Relaxed crystal structures

La2AgZn5 (Cmcm), relaxed in r2SCAN:
{"group": "Cmcm", "cell": {"a": 4.398, "b": 16.691, "c": 9.132}, "sites": [["La", "4a", 0, 0, 0], ["La", "4c", 0, 0.2018, 0.25], ["Ag", "4c", 0, 0.5552, 0.25], ["Zn", "4c", 0, 0.3976, 0.25], ["Zn", "8f", 0, 0.1843, 0.6111], ["Zn", "8f", 0, 0.3452, 0.5152]]}

AgZn (Pm-3m), relaxed in revTPSS:
{"group": "Pm-3m", "cell": {"a": 3.112}, "sites": [["Ag", "1a", 0, 0, 0], ["Zn", "1b", 0.5, 0.5, 0.5]]}
